Relaxed point defects in K29Li3Si32 (R-3)

Each is one defect in a periodic cell, named by the atoms that it adds and removes. Nearby atoms may have rearranged, and its site needn't be the most stable one. Unless it was free, the lattice is the bulk crystal's, which may come from another functional.

One Si vacancy (K29Li3Si31, charge +2), relaxed in r2SCAN+rVV10:
63
Lattice="-8.7668 5.0615 7.3472 -8.7668 -5.0615 -7.3472 0 -10.123 7.3472" pbc="T T T"
Si -9.025 -6.617 -4.468
Si -10.399 -4.717 -4.438
Si -8.72 -4.981 -2.901
K -7.597 -11.257 -0.509
Si -10.902 -9.156 -0.535
K -7.969 -7.363 -0.538
Si -4.244 -4.943 -0.534
K -11.165 -4.547 -0.531
Si -11.109 -1.171 -0.503
K -7.208 -3.232 -0.367
K -15.094 -2.878 -0.148
K -3.691 -0.713 0.077
K -8.283 -14.755 0.489
Si -10.783 -7.559 1.31
Si -5.63 -5.686 1.335
Si -9.951 -2.059 1.439
Si -12.344 -1.847 1.425
Si -9.72 -9.703 1.465
Si -3.204 -5.706 1.547
Si -4.406 -3.644 1.453
Si -12.098 -9.598 1.553
Si -11.006 0.127 1.575
K -6.726 -8.683 2.717
K -12.78 -4.992 2.657
K -6.756 -1.506 2.739
K -14.714 -8.115 3.229
K -3.099 -8.716 3.276
K -8.435 1.664 3.337
K -8.773 -5.014 3.716
K -14.4 -1.367 4.043
K -9.194 -11.72 4.097
K -3.178 -2.399 4.181
K -10.751 -8.501 4.527
K -4.832 -5.285 4.572
K -10.801 -1.497 4.614
Si -14.156 -4.267 5.65
Si -13.118 -6.404 5.707
Si -6.616 -10.263 5.774
Si -5.312 -8.28 5.84
Si -5.421 -0.591 5.757
Si -7.681 -8.072 5.928
Si -11.766 -4.467 5.949
Si -6.664 -2.669 5.947
Si -7.802 -0.568 5.856
K -13.642 -9.329 6.951
K -2.495 -7.365 7.243
Li -13.083 -2.527 7.332
K -10.008 1.571 7.31
Li -8.803 -10.094 7.358
Li -4.379 -2.592 7.364
Si -6.437 -8.956 7.837
K -10.307 -6.833 7.815
Si -13.274 -5.17 7.753
Si -6.574 -1.107 7.836
K -6.452 -5.583 7.891
K -9.473 -2.84 7.873
Si -8.812 -5.116 10.363
K -8.86 -0.187 10.737
K -4.518 -7.499 10.937
K -12.679 -7.483 11.154
Si -7.407 -5.582 12.236
Si -8.844 -3.599 12.202
Si -9.816 -5.805 12.445

One Si vacancy (K29Li3Si31, charge -2, atomic moments summing to 0.7 μB), relaxed in r2SCAN+rVV10:
63
Lattice="-8.7668 5.0615 7.3472 -8.7668 -5.0615 -7.3472 0 -10.123 7.3472" pbc="T T T"
K -8.184 -4.616 -6.652
Si -8.979 -6.817 -4.496
Si -10.521 -4.678 -4.523
K -13.117 -2.609 -3.643
K -4.229 -2.46 -3.527
Si -8.739 -5.008 -3.045
K -8.118 -7.385 -0.818
K -11.12 -4.561 -0.785
K -7.231 -3.306 -0.586
Si -10.951 -1.191 -0.555
Si -11.068 -9.135 -0.506
Si -4.283 -4.983 -0.513
K -7.432 -11.372 -0.302
K -15.266 -2.825 0.07
K -3.599 -0.676 0.24
Si -10.878 -7.478 1.272
Si -5.755 -5.74 1.274
Si -9.735 -9.572 1.418
Si -9.803 -2.123 1.371
Si -12.191 -1.913 1.352
Si -4.52 -3.706 1.488
Si -3.336 -5.767 1.598
Si -10.869 0.057 1.553
Si -12.108 -9.559 1.657
K -12.834 -4.98 2.567
K -6.684 -8.722 2.661
K -6.691 -1.452 2.777
K -14.742 -8.08 3.317
K -3.092 -8.759 3.352
K -8.423 1.687 3.404
K -0.22 -5.113 3.526
K -8.817 -5.028 3.466
K -9.007 -11.903 3.847
K -14.524 -1.275 3.857
K -3.094 -2.189 4.179
K -10.673 -8.584 4.519
K -4.845 -5.185 4.579
K -10.851 -1.454 4.558
Si -14.101 -4.307 5.586
Si -12.995 -6.418 5.708
Si -6.518 -10.209 5.779
Si -11.692 -4.429 5.794
Si -5.237 -8.204 5.9
Si -7.616 -8.032 5.896
Si -7.913 -0.56 5.94
Si -5.528 -0.541 5.886
Si -6.755 -2.648 5.988
K -13.595 -9.357 7.081
Li -8.695 -10.122 7.318
Li -13.135 -2.522 7.258
K -2.378 -7.387 7.435
Li -4.461 -2.552 7.388
K -10.082 1.634 7.507
Si -13.102 -5.103 7.682
Si -6.425 -8.895 7.846
K -10.263 -6.852 7.819
K -9.584 -2.84 7.912
Si -6.719 -1.146 7.919
K -6.412 -5.549 7.955
Si -8.808 -5.1 10.365
Si -7.412 -5.579 12.255
Si -8.856 -3.621 12.251
Si -9.808 -5.828 12.448

One Si vacancy (K29Li3Si31, charge -4), relaxed in r2SCAN+rVV10:
63
Lattice="-8.7668 5.0615 7.3472 -8.7668 -5.0615 -7.3472 0 -10.123 7.3472" pbc="T T T"
K -8.162 -4.643 -6.612
Si -9.044 -6.863 -4.463
Si -10.548 -4.739 -4.536
K -13.067 -2.591 -3.656
Si -8.792 -5.045 -3.003
K -8.161 -7.434 -0.815
K -11.122 -4.594 -0.763
K -7.19 -3.342 -0.635
Si -10.9 -1.227 -0.587
Si -11.133 -9.17 -0.491
Si -4.24 -4.999 -0.482
K -7.342 -11.39 -0.259
K -15.217 -2.779 0.04
K -3.628 -0.717 0.226
Si -10.942 -7.529 1.301
Si -5.742 -5.783 1.272
Si -9.729 -2.168 1.331
Si -12.116 -1.919 1.344
Si -9.778 -9.62 1.413
Si -4.543 -3.733 1.514
Si -10.777 0.028 1.512
Si -12.152 -9.632 1.674
Si -3.332 -5.778 1.653
K -12.848 -4.952 2.522
K -6.713 -8.744 2.669
K -6.671 -1.424 2.8
K -3.127 -8.782 3.368
K -14.711 -8.07 3.355
K -8.43 1.729 3.407
K -0.193 -5.138 3.515
K -8.858 -4.987 3.473
K -4.363 -12.542 3.665
K -8.944 -11.957 3.816
K -14.546 -1.221 3.82
K -3.139 -2.217 4.208
K -10.652 -8.623 4.523
K -10.847 -1.361 4.515
K -4.91 -5.199 4.592
Si -14.098 -4.279 5.535
Si -12.929 -6.361 5.675
Si -11.688 -4.326 5.702
Si -6.521 -10.193 5.813
Si -5.238 -8.197 5.933
Si -7.613 -8.005 5.924
Si -6.761 -2.629 6.011
Si -7.897 -0.532 5.96
Si -5.514 -0.525 5.958
K -13.514 -9.32 7.107
Li -13.132 -2.5 7.225
Li -8.656 -10.131 7.309
K -2.349 -7.437 7.412
Li -4.499 -2.574 7.419
K -10.087 1.654 7.526
Si -13.052 -5.036 7.628
K -10.283 -6.842 7.805
Si -6.423 -8.856 7.889
K -9.626 -2.826 7.89
K -6.453 -5.528 7.98
Si -6.752 -1.135 7.96
Si -8.857 -5.075 10.366
Si -7.412 -5.551 12.233
Si -8.846 -3.596 12.257
Si -9.809 -5.796 12.47

One Si vacancy (K29Li3Si31, charge -1, atomic moments summing to 1.1 μB), relaxed in r2SCAN+rVV10:
63
Lattice="-8.7668 5.0615 7.3472 -8.7668 -5.0615 -7.3472 0 -10.123 7.3472" pbc="T T T"
K -8.17 -4.583 -6.65
Si -9.067 -6.75 -4.504
Si -10.493 -4.767 -4.492
K -13.132 -2.556 -3.623
Si -8.723 -5.007 -2.973
K -8.084 -7.379 -0.749
K -11.12 -4.573 -0.732
K -7.218 -3.296 -0.552
Si -10.98 -1.189 -0.569
Si -11.036 -9.154 -0.516
Si -4.273 -4.977 -0.511
K -7.423 -11.342 -0.336
K -15.253 -2.827 0.035
K -3.616 -0.697 0.211
Si -10.864 -7.509 1.277
Si -5.731 -5.739 1.285
Si -12.228 -1.898 1.34
Si -9.727 -9.607 1.425
Si -9.843 -2.133 1.357
Si -4.514 -3.696 1.486
Si -10.884 0.058 1.541
Si -12.104 -9.584 1.631
Si -3.312 -5.748 1.6
K -12.818 -4.98 2.569
K -6.679 -8.727 2.672
K -6.741 -1.464 2.759
K -3.085 -8.756 3.34
K -14.733 -8.08 3.304
K -8.434 1.698 3.396
K -0.241 -5.127 3.534
K -8.833 -5.026 3.481
K -12.989 2.605 3.795
K -8.989 -11.897 3.873
K -14.514 -1.273 3.871
K -3.168 -2.266 4.191
K -10.676 -8.581 4.517
K -10.844 -1.451 4.548
K -4.884 -5.227 4.576
Si -14.096 -4.287 5.578
Si -12.992 -6.401 5.688
Si -6.531 -10.221 5.785
Si -11.689 -4.416 5.797
Si -5.235 -8.229 5.901
Si -7.611 -8.035 5.907
Si -7.899 -0.555 5.923
Si -5.514 -0.534 5.861
Si -6.734 -2.639 5.971
K -13.586 -9.31 7.072
Li -8.714 -10.122 7.313
Li -13.114 -2.517 7.263
K -2.385 -7.401 7.403
Li -4.451 -2.564 7.39
K -10.081 1.622 7.457
Si -13.109 -5.101 7.674
K -10.261 -6.842 7.812
Si -6.424 -8.91 7.851
K -9.564 -2.834 7.905
Si -6.693 -1.131 7.9
K -6.422 -5.554 7.953
Si -8.807 -5.097 10.389
Si -7.403 -5.565 12.274
Si -8.846 -3.605 12.262
Si -9.802 -5.811 12.477

One Si vacancy (K29Li3Si31, charge -3, atomic moments summing to 0.4 μB), relaxed in r2SCAN+rVV10:
63
Lattice="-8.7668 5.0615 7.3472 -8.7668 -5.0615 -7.3472 0 -10.123 7.3472" pbc="T T T"
K -8.187 -4.634 -6.63
Si -9.02 -6.862 -4.488
Si -10.559 -4.749 -4.53
K -13.076 -2.594 -3.66
Si -8.746 -5.033 -3.062
K -8.136 -7.417 -0.826
K -11.108 -4.589 -0.81
K -7.198 -3.32 -0.648
Si -10.92 -1.221 -0.594
Si -11.11 -9.159 -0.495
Si -4.272 -5.002 -0.481
K -7.346 -11.391 -0.233
K -15.256 -2.794 0.062
K -3.635 -0.719 0.215
Si -10.902 -7.501 1.283
Si -5.771 -5.778 1.284
Si -9.77 -2.169 1.322
Si -12.154 -1.915 1.33
Si -9.748 -9.594 1.408
Si -4.567 -3.73 1.513
Si -10.811 0.032 1.511
Si -12.119 -9.588 1.679
Si -3.359 -5.776 1.658
K -12.831 -4.963 2.528
K -6.688 -8.746 2.689
K -6.695 -1.419 2.78
K -14.716 -8.05 3.341
K -3.112 -8.785 3.376
K -8.438 1.734 3.414
K -0.214 -5.145 3.55
K -8.845 -5.003 3.454
K -4.36 -12.557 3.668
K -8.975 -11.936 3.824
K -14.525 -1.26 3.835
K -3.132 -2.243 4.193
K -10.641 -8.61 4.525
K -10.864 -1.386 4.518
K -4.906 -5.21 4.602
Si -14.088 -4.308 5.549
Si -12.926 -6.388 5.692
Si -11.674 -4.365 5.714
Si -6.534 -10.187 5.819
Si -5.232 -8.207 5.942
Si -7.605 -7.992 5.935
Si -7.911 -0.541 5.942
Si -5.527 -0.533 5.924
Si -6.765 -2.635 6
K -13.538 -9.33 7.097
Li -13.137 -2.513 7.244
Li -8.67 -10.129 7.317
K -2.355 -7.417 7.422
Li -4.481 -2.557 7.406
K -10.107 1.623 7.519
Si -13.046 -5.059 7.648
K -10.253 -6.832 7.825
Si -6.432 -8.849 7.896
K -9.625 -2.825 7.903
Si -6.751 -1.138 7.937
K -6.42 -5.522 7.99
Si -8.815 -5.061 10.383
Si -7.391 -5.535 12.255
Si -8.836 -3.58 12.269
Si -9.788 -5.786 12.476

One interstitial Li atom (K29Li4Si32, charge +1), relaxed in r2SCAN+rVV10:
65
Lattice="-8.7668 5.0615 7.3472 -8.7668 -5.0615 -7.3472 0 -10.123 7.3472" pbc="T T T"
Si -8.674 -6.373 -5.134
Si -10.029 -4.352 -5.082
Si -7.597 -4.211 -4.996
Si -8.827 -5.046 -3.137
K -8.643 -10.282 -2.231
K -7.206 -3.145 -0.694
Si -4.359 -4.896 -0.649
K -11.15 -4.503 -0.619
Si -11.099 -1.117 -0.555
Si -11.052 -8.849 -0.543
K -8.024 -7.059 -0.532
Li -13.155 -7.478 -0.067
Li -4.391 -7.495 -0.056
K -15.078 -2.692 -0.101
K -3.662 -0.457 -0.02
K -7.311 -11.75 0.391
Si -9.696 -9.491 1.318
Si -5.662 -5.476 1.314
Si -4.333 -3.493 1.294
Si -9.807 -2.025 1.305
Si -10.804 -7.368 1.37
Si -3.241 -5.613 1.399
Si -12.186 -1.904 1.423
Si -10.937 0.127 1.547
Si -12.073 -9.431 1.584
K -6.725 -1.448 2.631
K -6.748 -8.453 2.678
K -12.84 -4.959 2.74
K -3.098 -8.514 3.298
K -14.715 -8.023 3.326
K -8.361 1.803 3.273
K -13.131 -12.525 3.606
K -4.427 -12.53 3.593
K -8.762 -4.972 3.603
K -2.832 -1.87 3.884
K -14.449 -1.396 3.92
K -9.154 -11.68 3.951
K -4.702 -4.942 4.488
K -10.792 -1.498 4.537
K -10.819 -8.458 4.587
Si -5.474 -0.471 5.627
Si -6.591 -10.036 5.687
Si -5.353 -7.999 5.8
Si -14.309 -4.31 5.828
Si -6.745 -2.534 5.848
Si -7.732 -7.889 5.911
Si -13.209 -6.427 5.919
Si -11.887 -4.442 5.93
Si -7.85 -0.412 5.894
K -10.292 1.82 6.712
Li -8.767 -10.014 7.29
Li -0.018 -10.018 7.285
K -13.874 -9.444 7.261
K -2.462 -7.199 7.303
Si -6.439 -8.78 7.78
K -6.399 -5.397 7.84
K -9.518 -2.84 7.767
Si -6.494 -1.049 7.757
K -10.335 -6.763 7.925
Si -13.21 -5.047 7.878
K -8.941 0.433 9.341
Si -8.717 -4.842 10.367
Si -9.944 -5.666 12.23
Si -7.509 -5.524 12.312
Si -8.865 -3.505 12.357

One interstitial Si atom (K29Li3Si33, charge +2), relaxed in r2SCAN+rVV10:
65
Lattice="-8.7668 5.0615 7.3472 -8.7668 -5.0615 -7.3472 0 -10.123 7.3472" pbc="T T T"
Si -7.855 -6.633 -4.742
Si -7.146 -4.393 -4.255
Si -9.561 -5.093 -4.053
K -4.243 -2.473 -3.373
Si -7.623 -8.109 -2.806
Si -7.925 -5.729 -2.495
K -8.016 -10.977 -0.801
K -11.014 -4.733 -0.695
Si -11.176 -1.217 -0.666
Si -4.101 -4.826 -0.459
K -7.036 -3.221 -0.484
Si -11.035 -9.132 -0.317
K -14.975 -2.891 -0.185
Li -4.351 -7.382 -0.031
K -3.748 -0.651 0.025
K -8.769 -14.584 0.333
K -8.041 -7.341 0.284
Si -9.785 -2.094 1.14
Si -12.157 -2.118 1.29
Si -5.519 -5.533 1.409
Si -4.231 -3.534 1.535
Si -11.041 -0.016 1.467
Si -10.977 -7.62 1.569
Si -3.107 -5.629 1.607
Si -9.914 -9.786 1.673
Si -12.289 -9.645 1.721
K -12.95 -5.069 2.514
K -6.618 -1.471 2.681
K -6.854 -8.802 2.879
K -3.29 -8.625 3.232
K -14.844 -8.194 3.249
K -8.553 1.709 3.208
K -8.749 -5.165 3.758
K -13.518 -1.179 3.998
K -9.071 -11.893 4.104
K -2.483 -2.53 4.145
K -10.374 -1.661 4.394
K -4.777 -5.063 4.61
K -10.971 -8.572 4.699
Si -14.333 -3.99 5.42
Si -13.528 -6.224 5.641
Si -5.329 -0.771 5.732
Si -6.632 -10.175 5.824
Si -5.452 -8.109 5.806
Si -12.031 -4.308 5.802
Si -6.833 -2.681 5.845
Si -7.693 -0.45 5.762
Si -7.819 -8.046 6.02
K -2.704 -7.268 7.246
K -9.883 1.67 7.233
Li -8.826 -10.09 7.319
Li -4.457 -2.66 7.35
K -13.937 -9.348 7.352
Si -13.702 -4.859 7.578
K -9.595 -2.842 7.715
K -10.658 -6.767 7.796
Si -6.634 -1.193 7.759
Si -6.427 -8.861 7.857
K -6.591 -5.517 7.872
Si -8.985 -5.089 10.239
K -8.845 -0.6 10.342
K -4.614 -7.336 11.093
Si -9.062 -3.582 12.073
Si -7.661 -5.576 12.193
Si -10.069 -5.778 12.278

One interstitial Si atom (K29Li3Si33, charge -2), relaxed in r2SCAN+rVV10:
65
Lattice="-8.7668 5.0615 7.3472 -8.7668 -5.0615 -7.3472 0 -10.123 7.3472" pbc="T T T"
Si -8.855 -6.579 -4.762
Si -10.391 -4.659 -4.469
Si -8.045 -4.375 -4.217
Si -9.136 -5.586 -2.579
K -7.077 -3.369 -0.997
K -11.322 -4.521 -0.577
Si -11.079 -9.044 -0.494
Si -4.159 -5.019 -0.467
Si -11.061 -1.113 -0.522
K -7.432 -11.364 -0.319
K -7.936 -7.494 -0.338
K -15.197 -2.645 -0.016
K -8.452 -14.637 0.212
K -3.614 -0.636 0.21
Si -11.001 -7.458 1.335
Si -5.651 -5.715 1.344
Si -9.799 -2.191 1.252
Si -12.174 -1.875 1.436
Si -9.796 -9.517 1.462
Si -4.473 -3.647 1.452
Si -12.17 -9.572 1.629
Si -10.766 0.018 1.621
Si -3.24 -5.677 1.69
Si -6.535 -12.928 2.538
K -12.86 -4.907 2.621
K -6.777 -1.494 2.624
K -6.611 -9.408 2.839
K -3.173 -8.726 3.312
K -14.696 -7.973 3.258
K -8.8 -5.195 3.355
K -8.358 1.746 3.369
K -0.148 -4.899 3.642
K -14.43 -1.213 3.936
K -9.273 -11.72 4
K -12.448 2.359 3.976
K -3.061 -2.208 4.096
K -10.744 -1.549 4.527
K -10.758 -8.551 4.551
K -4.888 -5.184 4.596
Si -14.09 -4.257 5.597
Si -13.005 -6.381 5.696
Si -5.545 -0.447 5.706
Si -11.679 -4.406 5.787
Si -7.618 -8.038 5.945
Si -6.768 -2.54 5.914
Si -7.916 -0.453 5.875
Si -6.497 -10.212 6.034
Si -5.244 -8.198 5.953
Li -8.698 -10.122 7.343
Li -13.067 -2.515 7.322
Li -4.491 -2.49 7.316
K -13.599 -9.175 7.404
K -2.371 -7.289 7.391
K -10.049 1.632 7.404
Si -13.077 -5.084 7.668
K -10.276 -6.874 7.764
Si -6.645 -0.992 7.814
K -6.459 -5.442 7.879
K -9.557 -2.716 7.91
Si -6.43 -8.727 7.964
Si -8.85 -5.083 10.175
K -4.469 -7.573 10.937
Si -8.885 -3.514 11.967
Si -7.409 -5.455 12.05
Si -9.802 -5.741 12.277

One interstitial Si atom (K29Li3Si33, charge +1, atomic moments summing to 0.4 μB), relaxed in r2SCAN+rVV10:
65
Lattice="-8.7668 5.0615 7.3472 -8.7668 -5.0615 -7.3472 0 -10.123 7.3472" pbc="T T T"
Si -7.887 -6.609 -4.802
Si -7.221 -4.348 -4.218
Si -9.577 -5.014 -4.082
K -4.306 -2.475 -3.383
Si -7.651 -8.16 -2.864
Si -8.014 -5.743 -2.455
K -8.003 -10.973 -0.793
K -10.975 -4.736 -0.72
Si -11.178 -1.206 -0.655
K -7.035 -3.28 -0.534
Si -4.07 -4.835 -0.449
Si -11.039 -9.129 -0.315
K -14.982 -2.898 -0.151
Li -4.347 -7.389 -0.035
K -3.725 -0.645 0.047
K -7.996 -7.374 0.229
K -8.734 -14.636 0.31
Si -9.772 -2.085 1.14
Si -12.142 -2.12 1.305
Si -5.496 -5.534 1.41
Si -4.211 -3.532 1.541
Si -11.036 -0.013 1.477
Si -10.974 -7.605 1.559
Si -3.087 -5.623 1.626
Si -9.918 -9.771 1.677
Si -12.292 -9.631 1.726
K -12.994 -5.052 2.544
K -6.619 -1.489 2.664
K -6.849 -8.81 2.871
K -3.292 -8.631 3.22
K -8.561 1.703 3.21
K -14.833 -8.184 3.272
K -8.767 -5.177 3.742
K -13.602 -1.183 4.003
K -9.076 -11.87 4.111
K -2.385 -2.524 4.122
K -10.419 -1.646 4.404
K -4.743 -5.041 4.607
K -10.987 -8.561 4.703
Si -14.363 -4.008 5.469
Si -13.513 -6.226 5.661
Si -5.333 -0.774 5.72
Si -6.618 -10.17 5.839
Si -5.444 -8.099 5.813
Si -12.031 -4.314 5.807
Si -6.831 -2.689 5.826
Si -7.701 -0.462 5.757
Si -7.814 -8.045 6.021
Li -8.822 -10.087 7.318
K -2.676 -7.275 7.263
Li -4.45 -2.652 7.346
K -9.853 1.695 7.282
K -13.964 -9.338 7.425
Si -13.656 -4.858 7.62
K -9.61 -2.839 7.701
Si -6.634 -1.214 7.746
K -10.69 -6.762 7.806
Si -6.424 -8.847 7.864
K -6.588 -5.503 7.869
Si -8.985 -5.082 10.214
K -8.818 -0.621 10.316
K -4.582 -7.356 11.096
Si -9.063 -3.593 12.061
Si -10.068 -5.791 12.247
Si -7.66 -5.587 12.158

One interstitial Si atom (K29Li3Si33, charge -1, atomic moments summing to 0.4 μB), relaxed in r2SCAN+rVV10:
65
Lattice="-8.7668 5.0615 7.3472 -8.7668 -5.0615 -7.3472 0 -10.123 7.3472" pbc="T T T"
Si -8.882 -6.56 -4.758
Si -10.373 -4.659 -4.441
Si -8.034 -4.399 -4.153
Si -9.127 -5.622 -2.541
K -7.112 -3.39 -0.884
Si -11.042 -9.068 -0.497
Si -4.158 -5.004 -0.478
K -11.323 -4.508 -0.548
Si -11.094 -1.1 -0.522
K -7.468 -11.354 -0.377
K -7.917 -7.514 -0.302
K -15.192 -2.668 -0.034
K -8.512 -14.622 0.226
K -3.63 -0.642 0.19
Si -10.96 -7.482 1.331
Si -5.625 -5.717 1.344
Si -9.842 -2.143 1.279
Si -12.219 -1.848 1.438
Si -9.782 -9.559 1.47
Si -4.457 -3.641 1.452
Si -12.156 -9.585 1.621
Si -10.822 0.065 1.609
Si -3.213 -5.668 1.664
Si -6.556 -12.963 2.492
K -12.843 -4.916 2.627
K -6.782 -1.499 2.638
K -6.601 -9.248 2.805
K -14.692 -7.985 3.234
K -3.134 -8.718 3.288
K -8.796 -5.168 3.4
K -8.352 1.741 3.356
K -0.151 -4.922 3.619
K -14.415 -1.279 3.995
K -12.46 2.402 4.01
K -9.24 -11.678 4.053
K -3.077 -2.212 4.119
K -10.765 -8.523 4.548
K -10.735 -1.543 4.531
K -4.87 -5.195 4.588
Si -14.109 -4.263 5.605
Si -13.024 -6.383 5.697
Si -5.521 -0.45 5.698
Si -11.699 -4.408 5.806
Si -5.257 -8.227 5.906
Si -7.63 -8.042 5.929
Si -6.737 -2.546 5.915
Si -7.891 -0.462 5.863
Si -6.533 -10.23 5.98
K -13.654 -9.2 7.304
Li -13.047 -2.514 7.316
Li -4.464 -2.502 7.321
Li -8.724 -10.107 7.35
K -2.413 -7.294 7.352
K -10.03 1.627 7.369
Si -13.11 -5.091 7.678
K -10.278 -6.848 7.772
Si -6.618 -0.988 7.807
Si -6.429 -8.769 7.923
K -6.446 -5.467 7.854
K -9.522 -2.727 7.899
Si -8.805 -5.085 10.19
K -4.479 -7.535 10.949
Si -8.871 -3.514 11.976
Si -7.396 -5.456 12.09
Si -9.792 -5.742 12.277

K in place of one Si atom (K30Li3Si31, charge +1, atomic moments summing to 0.7 μB), relaxed in r2SCAN+rVV10:
64
Lattice="-8.7668 5.0615 7.3472 -8.7668 -5.0615 -7.3472 0 -10.123 7.3472" pbc="T T T"
Si -10.426 -4.693 -4.466
Si -8.956 -6.621 -4.391
Si -8.295 -4.565 -3.45
K -8.069 -7.217 -0.874
K -7.82 -11.222 -0.822
K -11.011 -4.595 -0.786
K -7.15 -3.216 -0.564
Si -10.916 -9.173 -0.515
Si -4.206 -5.029 -0.535
Si -11.125 -1.21 -0.406
K -15.142 -2.919 0.028
Li -8.812 -0.04 0.004
K -3.652 -0.675 0.117
K -8.372 -14.85 0.474
Si -10.706 -7.544 1.29
Si -5.7 -5.629 1.275
Si -9.652 -9.687 1.445
Si -4.357 -3.676 1.425
Si -9.855 -2.16 1.429
Si -12.247 -2.029 1.516
Si -12.027 -9.583 1.626
Si -3.279 -5.802 1.579
Si -10.975 -0.017 1.706
K -6.682 -11.819 2.718
K -6.873 -8.325 2.698
K -12.805 -5.124 2.658
K -6.719 -1.612 2.757
K -3.169 -8.897 3.316
K -14.753 -8.23 3.254
K -8.382 1.539 3.358
K -8.755 -4.968 3.629
K -4.639 2.244 3.626
K -14.409 -1.393 3.95
K -9.762 -11.721 4.06
K -3.111 -2.28 4.146
K -12.322 2.08 4.128
K -10.787 -8.413 4.553
K -4.738 -5.227 4.572
K -10.789 -1.709 4.685
Si -14.191 -4.301 5.633
Si -6.664 -10.212 5.672
Si -5.369 -8.221 5.834
Si -13.278 -6.497 5.773
Si -5.472 -0.633 5.831
Si -7.859 -0.625 5.932
Si -7.744 -8.048 5.967
Si -11.837 -4.615 6.039
Si -6.711 -2.724 5.982
K -13.718 -9.464 7.1
K -2.519 -7.412 7.382
Li -13.17 -2.58 7.356
Li -4.367 -2.612 7.384
K -9.983 1.591 7.46
Si -6.468 -9.022 7.797
Si -13.445 -5.212 7.781
K -10.428 -6.962 7.899
K -6.418 -5.616 7.909
Si -6.627 -1.203 7.894
K -9.523 -2.926 7.958
Si -8.808 -5.275 10.322
K -8.942 -0.012 10.625
Si -8.904 -3.738 12.141
Si -7.421 -5.687 12.23
Si -9.816 -5.955 12.403

K in place of one Si atom (K30Li3Si31, charge +3), relaxed in r2SCAN+rVV10:
64
Lattice="-8.7668 5.0615 7.3472 -8.7668 -5.0615 -7.3472 0 -10.123 7.3472" pbc="T T T"
Si -10.423 -4.727 -4.403
Si -8.989 -6.569 -4.268
Si -8.437 -4.594 -3.241
K -7.765 -11.201 -0.896
K -7.965 -7.31 -0.678
Si -10.847 -9.19 -0.558
Si -4.212 -4.987 -0.57
K -11.107 -4.645 -0.537
K -7.187 -3.155 -0.421
Si -11.159 -1.274 -0.371
K -14.99 -2.941 -0.163
Li -13.09 -7.729 0.027
K -3.764 -0.707 -0.009
Li -8.882 -0.025 0.023
K -8.37 -14.844 0.445
Si -10.674 -7.635 1.312
Si -5.658 -5.605 1.271
Si -9.618 -9.79 1.4
Si -4.343 -3.635 1.385
Si -3.232 -5.747 1.531
Si -9.937 -2.178 1.519
Si -11.997 -9.673 1.56
Si -12.333 -1.986 1.56
Si -11.008 -0.005 1.7
K -6.695 -11.701 2.708
K -6.947 -8.242 2.737
K -12.768 -5.109 2.701
K -6.756 -1.616 2.753
K -14.7 -8.248 3.22
K -3.167 -8.873 3.262
K -8.406 1.536 3.353
K -4.735 2.363 3.461
K -8.784 -4.899 3.847
K -14.375 -1.398 4.048
K -9.812 -11.628 4.11
K -3.173 -2.435 4.125
K -12.275 2.139 4.087
K -10.785 -8.369 4.539
K -4.779 -5.294 4.539
K -10.785 -1.668 4.724
Si -14.158 -4.27 5.639
Si -6.783 -10.22 5.669
Si -5.422 -8.273 5.804
Si -13.254 -6.462 5.76
Si -5.405 -0.669 5.755
Si -7.787 -0.635 5.905
Si -7.787 -8.026 5.981
Si -6.648 -2.74 5.969
Si -11.81 -4.595 6.078
K -13.654 -9.446 6.963
K -2.53 -7.401 7.15
Li -13.134 -2.561 7.373
K -9.957 1.542 7.383
Si -6.515 -9.036 7.789
Si -13.453 -5.194 7.787
K -10.439 -6.949 7.92
K -6.443 -5.622 7.887
K -9.458 -2.931 7.937
Si -6.519 -1.188 7.858
Si -8.814 -5.275 10.344
K -8.889 -0.197 10.568
Si -8.88 -3.707 12.133
Si -7.412 -5.669 12.241
Si -9.816 -5.915 12.439

K in place of one Si atom (K30Li3Si31, charge -1, atomic moments summing to 0.8 μB), relaxed in r2SCAN+rVV10:
64
Lattice="-8.7668 5.0615 7.3472 -8.7668 -5.0615 -7.3472 0 -10.123 7.3472" pbc="T T T"
K -8.276 -4.741 -6.824
Si -10.479 -4.605 -4.563
Si -8.946 -6.696 -4.409
Si -8.617 -4.752 -3.153
K -8.116 -7.266 -0.871
K -11.077 -4.575 -0.778
K -7.713 -11.266 -0.725
K -7.147 -3.241 -0.582
Si -10.991 -9.149 -0.515
Si -4.192 -5.027 -0.502
Si -11.035 -1.205 -0.412
K -15.154 -2.84 0.05
Li -8.75 -0.041 -0.024
K -3.611 -0.658 0.173
Si -10.818 -7.507 1.277
Si -5.718 -5.654 1.275
Si -9.685 -9.615 1.422
Si -9.774 -2.193 1.404
Si -4.384 -3.691 1.469
Si -12.165 -1.988 1.518
Si -12.059 -9.595 1.641
Si -3.306 -5.815 1.625
Si -10.84 -0.026 1.704
K -12.845 -5.056 2.612
K -6.806 -8.445 2.659
K -6.673 -12.165 2.775
K -6.692 -1.574 2.776
K -3.171 -8.938 3.327
K -14.746 -8.175 3.255
K -0.225 -5.031 3.395
K -8.305 1.576 3.368
K -8.793 -5.002 3.523
K -4.561 2.281 3.595
K -14.495 -1.277 3.876
K -9.734 -11.758 4
K -12.174 2.03 4.131
K -3.073 -2.14 4.175
K -10.749 -8.434 4.525
K -4.763 -5.18 4.587
K -10.793 -1.677 4.651
Si -14.144 -4.258 5.575
Si -6.626 -10.199 5.653
Si -13.199 -6.446 5.725
Si -5.325 -8.209 5.833
Si -7.704 -8.029 5.928
Si -5.522 -0.593 5.869
Si -11.782 -4.548 5.964
Si -6.761 -2.69 6.005
Si -7.906 -0.59 5.951
K -13.619 -9.429 7.067
Li -13.166 -2.56 7.32
K -2.426 -7.412 7.372
Li -4.429 -2.591 7.386
K -9.979 1.628 7.583
Si -13.378 -5.176 7.72
Si -6.452 -8.997 7.779
K -10.425 -6.959 7.858
K -6.427 -5.607 7.922
Si -6.694 -1.166 7.92
K -9.563 -2.896 7.982
Si -8.843 -5.272 10.3
Si -8.884 -3.722 12.119
Si -7.389 -5.643 12.176
Si -9.766 -5.937 12.429
